Relaxed point defects in ZrN4TiZn2 (Pc)

Each is one defect in a periodic cell, named by the atoms that it adds and removes. Nearby atoms may have rearranged, and its site needn't be the most stable one. Unless it was free, the lattice is the bulk crystal's, which may come from another functional.

One Zn vacancy (N64Ti16Zn31Zr16, charge -1, atomic moments summing to 0.7 μB), loosely relaxed in r2SCAN:
127
Lattice="-10.4989 -6.528 0.0046 10.4989 -6.528 -0.0046 -0.0246 -6.528 11.3288" pbc="T T T"
Zr 0.027 -10.583 0.002
Zr -0.111 -4.051 0.045
N -1.334 -12.231 0.946
N -1.32 -8.99 0.93
Ti 5.571 -8.928 0.931
N -6.965 -5.788 0.921
Zn -4.898 -5.758 0.907
N -1.279 -5.805 0.897
N 3.523 -5.768 0.915
Zn 5.58 -5.712 0.917
N -1.274 -2.361 0.886
Ti -4.916 -8.973 0.96
N -6.851 -8.923 1.02
N 3.649 -8.893 0.994
N -4.297 -7.431 1.829
N 6.206 -7.411 1.823
Zn 8.132 -7.378 1.842
Zn -2.373 -7.321 1.849
N -4.314 -10.555 1.935
Zn -2.366 -10.613 1.863
N 0.982 -10.613 1.902
Zn 3.008 -10.609 1.911
N -9.452 -7.346 1.899
Ti -7.511 -7.347 1.906
N 1.044 -7.35 1.891
Ti 2.98 -7.322 1.899
N -4.551 -4.062 1.909
N 0.912 -4.085 1.891
Zn 2.929 -4.082 1.909
Zr -0.023 -12.227 2.804
Zr 0.004 -8.992 2.831
Zr -0.149 -5.657 2.785
Zr -0.109 -2.502 2.818
N 3.525 -7.279 3.744
N -1.381 -13.87 3.775
N -6.863 -10.666 3.844
Ti -4.927 -10.62 3.792
N -1.347 -10.61 3.759
Ti 5.553 -10.62 3.826
N -6.973 -7.272 3.756
Zn -4.917 -7.336 3.755
N -1.379 -7.341 3.776
Zn 5.58 -7.333 3.75
N 3.633 -10.664 3.874
N -1.285 -4.085 3.859
Ti 2.972 -12.256 4.736
N -4.314 -12.167 4.657
Zn -2.388 -12.249 4.707
N 1.025 -12.235 4.717
N -9.55 -8.952 4.714
Zn -7.545 -8.966 4.744
Zn -2.381 -8.965 4.695
N 0.942 -8.971 4.727
Zn 8.123 -9.022 4.69
Zn -2.381 -5.663 4.708
N 1.037 -5.722 4.704
Ti 2.98 -5.719 4.72
N -4.308 -5.642 4.663
N -4.327 -9.032 4.764
Zn 2.95 -8.953 4.752
N 6.177 -9.028 4.766
Zr -0.043 -13.901 5.64
Zr -0.038 -7.352 5.636
Zr -0.021 -10.585 5.674
Zr 0.048 -4.057 5.656
N -1.343 -15.498 6.601
N -6.982 -12.313 6.576
Zn -4.924 -12.255 6.584
N 3.515 -12.309 6.58
Zn 5.576 -12.256 6.588
N -1.378 -12.241 6.608
Ti -4.924 -8.964 6.624
N -1.361 -8.978 6.59
Ti 5.576 -8.965 6.627
N -1.359 -5.721 6.618
N -6.857 -8.914 6.682
N 3.64 -8.92 6.679
N -4.311 -13.948 7.492
N 1.029 -13.871 7.54
Zn -2.387 -10.616 7.544
Zn 8.129 -10.614 7.518
N -4.31 -7.418 7.492
N 1.03 -7.354 7.539
Zn -2.383 -7.343 7.549
Zn -2.385 -13.877 7.552
Ti 2.981 -13.867 7.56
N -9.528 -10.615 7.583
Zn -7.515 -10.62 7.582
N -4.333 -10.557 7.594
N 0.94 -10.617 7.554
Zn 2.953 -10.616 7.578
N 6.179 -10.557 7.593
Ti 2.982 -7.34 7.556
Zr -0.002 -15.532 8.502
Zr -0.044 -12.224 8.483
Zr -0.013 -9.001 8.512
Zr -0.025 -5.689 8.471
N -1.346 -17.138 9.429
Zn -4.928 -13.87 9.416
N -1.362 -13.875 9.431
N -6.983 -13.805 9.409
N 3.514 -13.788 9.409
Zn 5.572 -13.847 9.407
N -1.378 -10.609 9.427
N -1.358 -7.334 9.432
N -6.839 -10.662 9.514
N 3.646 -10.662 9.508
Ti -4.911 -10.622 9.46
Ti 5.58 -10.621 9.456
N -4.311 -12.18 10.317
N 6.194 -12.167 10.327
N -4.323 -15.562 10.433
Zn -2.373 -15.489 10.375
N 0.964 -15.519 10.371
Zn 2.967 -15.487 10.39
Zn -2.39 -12.259 10.433
N -9.443 -12.216 10.366
Ti -7.501 -12.241 10.391
N 1.022 -12.222 10.365
Ti 2.966 -12.229 10.39
Zn 8.124 -12.248 10.383
N -4.327 -9.019 10.421
N 0.94 -8.994 10.379
Zn 2.944 -8.97 10.405
Zn -2.384 -8.941 10.407
Zr 0.004 -13.876 11.314
Zr 0.008 -7.377 11.311

One Zr vacancy (N64Ti16Zn32Zr15, charge -4), relaxed in r2SCAN:
127
Lattice="-10.4989 -6.528 0.0046 10.4989 -6.528 -0.0046 -0.0246 -6.528 11.3288" pbc="T T T"
N -6.966 -5.781 0.916
N 3.519 -5.766 0.919
Zn -4.901 -5.729 0.913
Zn 5.562 -5.725 0.916
N -1.357 -2.428 0.945
N -1.379 -12.284 0.966
N -1.42 -9.095 1.002
Ti -4.897 -8.959 0.96
Ti 5.576 -8.962 0.956
N -6.839 -8.903 1.013
N 3.66 -8.919 1.013
N -1.421 -5.611 0.998
Zn -2.296 -7.358 1.704
N -4.263 -7.418 1.817
N 6.182 -7.415 1.829
N -4.357 -10.563 1.947
Zn -2.402 -10.64 1.882
N 0.956 -10.613 1.898
Zn 2.955 -10.606 1.903
N -9.462 -7.351 1.888
Zn 8.111 -7.353 1.879
Ti -7.517 -7.336 1.895
Ti 2.979 -7.332 1.909
Zn -2.396 -4.067 1.885
N 0.954 -4.088 1.888
Zn 2.959 -4.082 1.904
N -4.351 -4.021 1.943
N 1.11 -7.351 2.052
Zr -0.038 -5.758 2.71
Zr -0.058 -12.2 2.793
Zr -0.008 -8.947 2.752
Zr -0.024 -2.493 2.826
N -6.968 -7.274 3.744
Zn -4.896 -7.333 3.731
N -1.38 -13.872 3.774
Ti -4.937 -10.616 3.801
N -1.369 -10.637 3.777
Ti 5.562 -10.622 3.792
N -1.367 -7.341 3.773
N 3.537 -7.271 3.774
Zn 5.57 -7.332 3.752
N -1.365 -4.063 3.77
N -6.867 -10.658 3.853
N 3.63 -10.671 3.851
Ti 2.971 -12.251 4.727
N -4.322 -12.164 4.662
Zn -2.393 -12.238 4.715
N 1.029 -12.248 4.707
N -9.557 -8.963 4.724
Zn -2.368 -8.976 4.672
N 0.935 -8.982 4.731
Zn 2.937 -8.961 4.74
Zn 8.11 -8.978 4.685
Zn -2.372 -5.711 4.681
N 1.026 -5.703 4.721
Ti 2.965 -5.715 4.728
N -4.308 -5.64 4.657
Zn -7.549 -8.96 4.751
N -4.323 -9.026 4.768
N 6.16 -9.033 4.756
Zr -0.02 -7.369 5.617
Zr -0.075 -13.898 5.659
Zr -0.019 -10.598 5.672
Zr -0.022 -4.057 5.668
N -1.385 -15.507 6.544
N -6.993 -12.303 6.584
N 3.516 -12.309 6.576
Zn 5.576 -12.251 6.582
Zn -4.941 -12.238 6.584
N -1.392 -12.241 6.573
Ti -4.918 -8.964 6.631
N -1.361 -8.977 6.594
Ti 5.557 -8.972 6.616
N -1.379 -5.714 6.609
N -6.853 -8.921 6.685
N 3.627 -8.925 6.678
N -4.36 -13.944 7.473
Zn -2.421 -13.875 7.521
N 1.031 -13.873 7.534
N -9.563 -10.622 7.541
N 0.935 -10.613 7.542
Zn 8.132 -10.579 7.544
N -4.303 -7.416 7.489
N 1.035 -7.351 7.542
Ti 2.973 -13.87 7.565
Zn -2.366 -10.651 7.551
Zn -7.56 -10.613 7.598
N -4.318 -10.554 7.597
Zn 2.94 -10.623 7.596
N 6.176 -10.553 7.59
Zn -2.37 -7.343 7.553
Ti 2.981 -7.339 7.559
Zr 0.004 -9.021 8.51
Zr -0.021 -5.669 8.481
Zr -0.006 -15.481 8.612
Zr -0.029 -12.282 8.572
N -1.44 -13.866 9.295
N -1.361 -17.134 9.43
Zn -4.918 -13.854 9.422
Zn 5.578 -13.854 9.414
N -6.984 -13.798 9.415
N 3.534 -13.798 9.392
N -1.357 -10.614 9.43
N -1.386 -7.343 9.446
N -6.821 -10.69 9.51
Ti -4.896 -10.641 9.469
N 3.687 -10.636 9.506
Ti 5.609 -10.596 9.464
N 1.035 -15.675 10.283
N -4.258 -12.179 10.33
N 6.189 -12.162 10.327
N 1.122 -12.052 10.268
N -4.287 -15.539 10.441
Zn 2.963 -15.48 10.407
N -9.478 -12.261 10.376
Ti -7.539 -12.24 10.392
Ti 2.983 -12.223 10.382
Zn 8.121 -12.209 10.401
N -4.328 -9.032 10.429
Zn -2.375 -8.997 10.388
N 0.929 -8.962 10.392
Zn 2.935 -8.969 10.401
Zn -2.296 -15.333 10.46
Zn -2.304 -12.389 10.46
Zr -0.021 -16.997 11.318
Zr -0.019 -10.682 11.323
Zr -0.06 -7.364 11.304

One Zr vacancy (N64Ti16Zn32Zr15, charge -3, atomic moments summing to 0.7 μB), loosely relaxed in r2SCAN:
127
Lattice="-10.4989 -6.528 0.0046 10.4989 -6.528 -0.0046 -0.0246 -6.528 11.3288" pbc="T T T"
Zr -0.093 -10.535 0.035
N -6.965 -5.777 0.915
N 3.523 -5.766 0.92
Zn -4.898 -5.725 0.914
Zn 5.566 -5.724 0.919
N -1.349 -2.42 0.944
N -1.375 -12.267 0.955
N -1.403 -9.086 0.978
Ti -4.899 -8.955 0.961
Ti 5.582 -8.959 0.959
N -6.839 -8.901 1.017
N 3.663 -8.923 1.017
N -1.414 -5.608 1
Zn -2.293 -7.353 1.704
N -4.257 -7.415 1.814
N 6.19 -7.412 1.831
N -4.348 -10.559 1.943
Zn -2.403 -10.642 1.905
N 0.944 -10.626 1.88
Zn 2.954 -10.609 1.903
N -9.46 -7.351 1.889
Ti -7.512 -7.333 1.896
Ti 2.992 -7.332 1.911
Zn 8.117 -7.35 1.881
Zn -2.393 -4.067 1.887
N 0.958 -4.089 1.89
Zn 2.963 -4.082 1.904
N -4.345 -4.017 1.946
N 1.118 -7.351 2.052
Zr -0.031 -5.759 2.714
Zr -0.046 -12.213 2.81
Zr 0.016 -8.948 2.763
Zr -0.016 -2.494 2.825
N -6.964 -7.27 3.744
Zn -4.891 -7.333 3.728
N -1.376 -13.868 3.778
Ti -4.934 -10.614 3.8
N -1.366 -10.637 3.771
Ti 5.563 -10.619 3.795
N -1.354 -7.347 3.768
N 3.537 -7.269 3.776
Zn 5.572 -7.331 3.754
N -1.358 -4.059 3.782
N -6.863 -10.656 3.853
N 3.629 -10.668 3.851
N -4.323 -12.162 4.665
Zn -2.397 -12.236 4.717
N 1.028 -12.245 4.71
Ti 2.978 -12.249 4.729
N -9.553 -8.964 4.724
Zn -7.542 -8.957 4.747
Zn -2.368 -8.974 4.671
N 0.935 -8.982 4.728
Zn 2.941 -8.958 4.742
Zn 8.114 -8.975 4.692
Zn -2.372 -5.714 4.673
N 1.032 -5.705 4.726
Ti 2.974 -5.711 4.729
N -4.307 -5.639 4.657
N -4.32 -9.025 4.768
N 6.164 -9.03 4.761
Zr -0.06 -13.891 5.648
Zr -0.018 -7.366 5.625
Zr -0.027 -10.589 5.676
Zr -0.007 -4.065 5.656
N -1.378 -15.508 6.566
N -6.995 -12.299 6.588
N 3.51 -12.314 6.58
Zn 5.571 -12.256 6.58
Zn -4.942 -12.236 6.587
N -1.39 -12.244 6.577
Ti -4.918 -8.962 6.63
N -1.356 -8.978 6.593
Ti 5.556 -8.969 6.618
N -1.371 -5.717 6.604
N -6.854 -8.918 6.683
N 3.626 -8.918 6.681
N -4.357 -13.941 7.482
N 1.013 -13.893 7.536
Zn -2.428 -13.845 7.508
N 0.937 -10.616 7.543
Zn 8.111 -10.617 7.519
N -4.302 -7.416 7.489
Zn -2.371 -7.352 7.547
N 1.034 -7.343 7.546
Ti 2.965 -13.876 7.567
N -9.574 -10.599 7.564
Zn -7.562 -10.605 7.585
N -4.32 -10.552 7.601
Zn -2.369 -10.65 7.556
Zn 2.945 -10.621 7.594
N 6.165 -10.555 7.586
Ti 2.981 -7.334 7.564
Zr -0.11 -15.482 8.531
Zr 0.004 -9.015 8.507
Zr -0.028 -5.672 8.485
Zr -0.005 -12.274 8.57
N -1.427 -13.88 9.312
N -1.39 -17.146 9.42
Zn 5.575 -13.859 9.411
N -6.99 -13.783 9.421
Zn -4.925 -13.848 9.426
N 3.531 -13.802 9.392
N -1.348 -10.621 9.429
N -1.38 -7.347 9.444
N -6.836 -10.679 9.508
Ti -4.9 -10.636 9.469
N 3.681 -10.631 9.505
Ti 5.601 -10.599 9.462
N 1.062 -15.706 10.266
N -4.257 -12.173 10.329
N 6.177 -12.166 10.326
N 1.128 -12.054 10.273
N -4.299 -15.537 10.44
Zn 2.994 -15.482 10.413
N -9.493 -12.236 10.383
Ti -7.548 -12.227 10.399
Ti 2.994 -12.223 10.382
Zn 8.101 -12.242 10.379
N -4.325 -9.034 10.43
Zn -2.374 -9.004 10.388
N 0.937 -8.959 10.388
Zn 2.943 -8.962 10.403
Zn -2.325 -15.339 10.451
Zn -2.304 -12.382 10.46
Zr -0.012 -10.68 11.322
Zr -0.05 -7.378 11.306

One Ti vacancy (N64Ti15Zn32Zr16, charge -4), loosely relaxed in r2SCAN:
127
Lattice="-10.4989 -6.528 0.0046 10.4989 -6.528 -0.0046 -0.0246 -6.528 11.3288" pbc="T T T"
Zr 0.018 -10.577 0.011
Zr 0.056 -7.35 0.038
Zr 0.022 -4.073 0.02
N 3.577 -5.552 0.719
N -1.344 -12.25 0.941
N 3.798 -9.121 0.902
N -1.342 -8.996 0.924
Ti 5.57 -8.99 0.947
N -6.98 -5.808 0.916
Zn 5.503 -5.78 0.912
Zn -4.924 -5.712 0.932
N -1.367 -5.702 0.935
N -1.336 -2.443 0.935
Ti -4.915 -8.964 0.963
N -6.843 -8.883 1.018
N -4.291 -7.415 1.83
N 6.192 -7.383 1.839
Zn -2.369 -10.614 1.869
N 0.963 -10.631 1.89
Zn 3 -10.556 1.9
N -4.299 -10.536 1.925
N -9.48 -7.351 1.886
Ti -7.514 -7.339 1.9
Zn -2.364 -7.345 1.881
N 0.892 -7.343 1.886
Zn 8.087 -7.338 1.888
Zn -2.364 -4.107 1.89
N 0.959 -4.065 1.898
Zn 3.005 -4.142 1.903
N -4.288 -4.068 1.967
Zr -0.034 -12.214 2.81
Zr 0.065 -8.957 2.813
Zr 0.048 -5.742 2.798
Zr -0.008 -2.483 2.843
Zn 5.459 -7.296 3.673
N -1.361 -13.868 3.785
N -6.82 -10.643 3.823
Ti -4.914 -10.616 3.778
N -1.349 -10.625 3.767
Ti 5.573 -10.616 3.788
N -6.976 -7.276 3.757
Zn -4.916 -7.329 3.751
N -1.376 -7.344 3.791
N -1.353 -4.063 3.78
N 3.633 -10.68 3.861
N 3.547 -7.244 4.029
N -4.3 -12.15 4.669
Zn -2.396 -12.249 4.711
N 1.018 -12.243 4.715
Ti 2.982 -12.249 4.726
N -9.544 -8.972 4.736
Zn -7.51 -8.988 4.733
Zn -2.375 -8.977 4.682
N 0.938 -8.984 4.744
Zn 8.101 -8.961 4.687
Zn 2.968 -8.946 4.718
Zn -2.385 -5.707 4.699
N 0.986 -5.712 4.737
Ti 3.001 -5.735 4.744
N -4.31 -5.64 4.667
N -4.317 -9.018 4.767
N 6.172 -9.035 4.759
Zr -0.042 -13.899 5.645
Zr -0.024 -7.361 5.637
Zr -0.015 -10.592 5.665
Zr -0.014 -4.064 5.658
N -1.361 -15.496 6.595
Zn -4.947 -12.258 6.568
N -1.381 -12.252 6.607
N 3.516 -12.319 6.571
Zn 5.572 -12.249 6.584
Ti -4.923 -8.972 6.621
N -1.356 -8.985 6.602
Ti 5.562 -8.964 6.609
N -1.378 -5.715 6.617
N -6.984 -12.297 6.659
N -6.856 -8.928 6.674
N 3.644 -8.94 6.697
N -4.324 -13.944 7.493
N 1.012 -13.878 7.545
Zn -2.388 -10.62 7.536
Zn 8.115 -10.61 7.53
N -4.308 -7.42 7.476
N 1.016 -7.353 7.547
Zn -2.39 -7.349 7.548
Zn -2.404 -13.875 7.553
Ti 2.982 -13.883 7.565
N -9.569 -10.609 7.561
Zn -7.542 -10.615 7.591
N -4.327 -10.559 7.596
N 0.936 -10.622 7.555
Zn 2.968 -10.632 7.564
N 6.177 -10.55 7.583
Ti 2.993 -7.344 7.553
Zr -0.009 -15.519 8.519
Zr -0.049 -12.234 8.491
Zr 0.001 -9.007 8.506
Zr -0.03 -5.696 8.474
N -1.352 -17.138 9.426
Zn -4.938 -13.86 9.419
N -1.392 -13.873 9.425
Zn 5.56 -13.875 9.415
N -6.995 -13.801 9.418
N 3.526 -13.837 9.368
N -1.356 -10.61 9.424
N 3.66 -10.624 9.442
N -1.364 -7.345 9.439
N -6.873 -10.684 9.497
Ti -4.945 -10.618 9.461
Ti 5.57 -10.618 9.452
N -4.322 -12.172 10.33
N 6.2 -12.178 10.287
N -4.326 -15.549 10.432
Zn -2.383 -15.48 10.379
N 0.947 -15.511 10.38
Zn -2.399 -12.26 10.395
N -9.488 -12.242 10.377
Ti -7.52 -12.24 10.395
N 0.976 -12.22 10.368
Ti 2.985 -12.214 10.389
Zn 8.104 -12.245 10.382
N -4.306 -9.043 10.38
Zn -2.385 -8.978 10.369
N 0.949 -8.973 10.39
Zn 2.99 -8.985 10.407
Zn 2.996 -15.453 10.475
Zr -0.042 -7.372 11.313

One Ti vacancy (N64Ti15Zn32Zr16, charge -3, atomic moments summing to 0.7 μB), loosely relaxed in r2SCAN:
127
Lattice="-10.4989 -6.528 0.0046 10.4989 -6.528 -0.0046 -0.0246 -6.528 11.3288" pbc="T T T"
Zr 0.01 -10.579 0.005
Zr 0.038 -7.356 0.036
Zr 0.013 -4.07 0.016
N 3.613 -5.586 0.754
N -1.348 -12.251 0.944
N 3.762 -9.1 0.887
N -1.344 -8.996 0.924
Ti 5.588 -8.961 0.949
N -6.977 -5.792 0.922
Zn 5.556 -5.779 0.917
Zn -4.919 -5.713 0.929
N -1.368 -5.7 0.934
N -1.335 -2.443 0.936
Ti -4.912 -8.968 0.963
N -6.844 -8.901 1.02
N -4.294 -7.415 1.826
N 6.204 -7.396 1.85
Zn -2.365 -10.611 1.876
N 0.961 -10.628 1.885
Zn 2.984 -10.564 1.909
N -4.299 -10.543 1.923
N -9.471 -7.351 1.885
Ti -7.508 -7.34 1.897
Zn -2.366 -7.344 1.883
N 0.89 -7.344 1.879
Zn 8.11 -7.341 1.906
Zn -2.366 -4.106 1.891
N 0.964 -4.07 1.889
Zn 3.003 -4.14 1.913
N -4.299 -4.042 1.944
Zr -0.031 -12.213 2.814
Zr 0.061 -8.955 2.82
Zr 0.047 -5.744 2.802
Zr -0.002 -2.486 2.845
Zn 5.467 -7.3 3.699
N -1.358 -13.869 3.784
N -6.821 -10.644 3.827
Ti -4.913 -10.619 3.781
N -1.347 -10.625 3.768
Ti 5.575 -10.609 3.783
N -6.977 -7.273 3.751
Zn -4.916 -7.329 3.751
N -1.376 -7.343 3.79
N -1.353 -4.064 3.776
N 3.636 -10.672 3.855
N 3.556 -7.246 4.023
N -4.295 -12.154 4.666
Zn -2.39 -12.247 4.715
N 1.024 -12.241 4.714
Ti 2.986 -12.244 4.722
N -9.543 -8.972 4.736
Zn -7.513 -8.985 4.731
Zn -2.373 -8.978 4.683
N 0.94 -8.983 4.746
Zn 8.106 -8.966 4.69
Zn 2.966 -8.943 4.724
Zn -2.385 -5.707 4.698
N 0.99 -5.714 4.736
Ti 3.001 -5.734 4.744
N -4.312 -5.635 4.66
N -4.317 -9.019 4.765
N 6.174 -9.035 4.757
Zr -0.042 -13.898 5.642
Zr -0.025 -7.361 5.637
Zr -0.014 -10.59 5.665
Zr -0.014 -4.067 5.658
N -1.362 -15.497 6.593
Zn -4.945 -12.257 6.568
N -1.378 -12.252 6.608
N 3.515 -12.315 6.571
Zn 5.574 -12.248 6.579
Ti -4.923 -8.97 6.618
N -1.356 -8.983 6.602
Ti 5.561 -8.965 6.609
N -1.378 -5.715 6.616
N -6.985 -12.293 6.657
N -6.857 -8.923 6.673
N 3.642 -8.942 6.705
N -4.327 -13.946 7.492
Zn -2.406 -13.875 7.549
N 1.011 -13.878 7.546
Zn -2.387 -10.619 7.53
Zn 8.114 -10.611 7.528
N -4.311 -7.418 7.479
Zn -2.39 -7.348 7.545
Ti 2.977 -13.879 7.552
N -9.567 -10.609 7.56
Zn -7.545 -10.611 7.587
N -4.327 -10.556 7.594
N 0.937 -10.623 7.557
Zn 2.961 -10.63 7.567
N 6.173 -10.552 7.591
N 1.016 -7.352 7.551
Ti 2.992 -7.341 7.555
Zr -0.018 -15.525 8.512
Zr -0.056 -12.229 8.486
Zr -0.004 -9.008 8.503
Zr -0.032 -5.692 8.472
N -1.359 -17.141 9.427
Zn -4.938 -13.861 9.417
N -1.394 -13.873 9.422
Zn 5.565 -13.871 9.408
N -6.995 -13.803 9.424
N 3.523 -13.829 9.37
N -1.362 -10.61 9.424
N -1.366 -7.344 9.44
N -6.866 -10.677 9.5
N 3.644 -10.654 9.472
Ti -4.936 -10.617 9.456
Ti 5.569 -10.622 9.453
N -4.324 -12.17 10.326
N 6.197 -12.177 10.299
N -4.332 -15.557 10.428
Zn -2.385 -15.482 10.376
N 0.942 -15.512 10.377
Zn 2.973 -15.463 10.437
Zn -2.399 -12.261 10.392
N -9.483 -12.24 10.378
Ti -7.52 -12.239 10.396
N 0.99 -12.225 10.369
Ti 2.973 -12.238 10.371
Zn 8.11 -12.245 10.385
N -4.313 -9.034 10.398
Zn -2.383 -8.976 10.369
N 0.944 -8.972 10.389
Zn 2.973 -8.981 10.41
Zr -0.042 -7.37 11.314

One interstitial N atom (N65Ti16Zn32Zr16, charge +1), loosely relaxed in r2SCAN:
129
Lattice="-10.4989 -6.528 0.0046 10.4989 -6.528 -0.0046 -0.0246 -6.528 11.3288" pbc="T T T"
N -1.342 -12.247 0.936
N -1.33 -8.978 0.921
N -6.956 -5.797 0.915
N 3.531 -5.792 0.888
Zn -4.903 -5.74 0.921
N -1.352 -5.721 0.935
Zn 5.586 -5.707 0.934
N -1.338 -2.449 0.911
Ti -4.903 -8.961 0.952
Ti 5.594 -8.989 0.956
N -6.835 -8.932 1.008
N 3.665 -8.934 1.006
N -4.293 -7.422 1.833
N 6.199 -7.428 1.792
N -4.3 -10.554 1.909
Zn -2.361 -10.61 1.858
N 0.966 -10.617 1.883
Zn 2.987 -10.635 1.897
N -9.457 -7.355 1.876
Ti -7.5 -7.357 1.883
Zn -2.371 -7.352 1.885
N 1.042 -7.353 1.868
Ti 3 -7.353 1.875
Zn 8.125 -7.346 1.856
Zn -2.363 -4.095 1.86
N 0.957 -4.09 1.875
Zn 2.973 -4.102 1.888
N -4.302 -4.044 1.924
Zr -0.028 -12.228 2.792
Zr 0.007 -9.008 2.827
Zr -0.019 -5.694 2.798
Zr -0.005 -2.476 2.824
N -6.981 -7.294 3.732
Zn -4.929 -7.336 3.746
N 3.532 -7.29 3.721
Zn 5.589 -7.35 3.716
N -1.362 -13.873 3.76
N -6.843 -10.69 3.814
N 3.666 -10.677 3.825
Ti -4.915 -10.648 3.752
N -1.342 -10.607 3.757
Ti 5.594 -10.626 3.769
N -1.35 -7.347 3.783
N -1.346 -4.091 3.755
N -4.302 -12.186 4.629
Ti 2.97 -12.254 4.677
Zn -2.377 -12.246 4.698
N 1.027 -12.245 4.688
N -4.346 -9.051 4.737
N -9.56 -8.972 4.703
Zn -7.559 -9.001 4.687
Zn -2.383 -8.966 4.715
N 0.982 -8.986 4.702
Zn 3.002 -8.982 4.73
N 6.183 -9.039 4.743
Zn 8.127 -8.971 4.682
N -4.301 -5.654 4.675
Zn -2.372 -5.728 4.715
N 1.052 -5.705 4.692
Ti 3.007 -5.732 4.701
Zr -0.019 -13.9 5.631
Zr 0.036 -7.379 5.614
Zr 0 -10.592 5.654
Zr -0.002 -4.062 5.652
Zn -4.924 -12.281 6.542
N 3.474 -12.299 6.529
Zn 5.429 -11.934 6.47
Ti -5.043 -9.115 6.535
N -1.337 -15.502 6.585
N -6.97 -12.336 6.559
N -1.359 -12.241 6.596
N -6.997 -8.997 6.624
N -1.294 -8.979 6.582
Ti 5.598 -8.933 6.606
N -1.322 -5.695 6.598
N 3.667 -8.934 6.666
N -3.884 -7.741 7.291
N -4.299 -13.929 7.489
Zn -2.377 -13.866 7.531
N 1.054 -13.873 7.531
Ti 3.042 -13.916 7.524
N -9.539 -10.6 7.545
Zn -2.386 -10.605 7.513
N 0.963 -10.631 7.54
Zn 8.152 -10.607 7.545
N 1.062 -7.354 7.536
Ti 3.017 -7.356 7.55
N 5.506 -13.791 7.58
Zn -7.548 -10.672 7.573
N -4.349 -10.582 7.576
Zn 2.953 -10.613 7.572
N 6.207 -10.517 7.598
Zn -2.091 -7.27 7.58
Zr 0.007 -15.517 8.49
Zr -0.029 -12.231 8.457
Zr 0.044 -9.024 8.491
Zr 0.059 -5.67 8.483
N -1.333 -17.144 9.419
Zn -4.918 -13.854 9.413
N -1.364 -13.87 9.426
N -6.97 -13.816 9.409
N 3.461 -13.836 9.437
N -1.358 -10.6 9.407
N -1.331 -7.335 9.448
N -6.856 -10.68 9.504
N 3.649 -10.682 9.494
Ti -4.933 -10.632 9.452
Ti 5.575 -10.606 9.454
Zn 5.425 -13.803 9.773
Zn -2.381 -15.502 10.35
N -4.314 -12.162 10.324
N 6.226 -12.132 10.339
Zn -2.384 -8.974 10.346
N -4.325 -15.55 10.417
N 0.938 -15.497 10.384
Zn 2.936 -15.536 10.415
Ti -7.491 -12.262 10.394
N -9.446 -12.238 10.388
Zn -2.389 -12.239 10.359
N 1.008 -12.237 10.365
Ti 2.95 -12.244 10.38
Zn 8.145 -12.231 10.38
N -4.336 -9.015 10.403
N 0.96 -8.981 10.387
Zn 2.983 -8.978 10.403
Zr -0.006 -17.116 11.325
Zr -0.05 -13.893 11.301
Zr -0.023 -10.592 11.322
Zr -0.022 -7.373 11.301
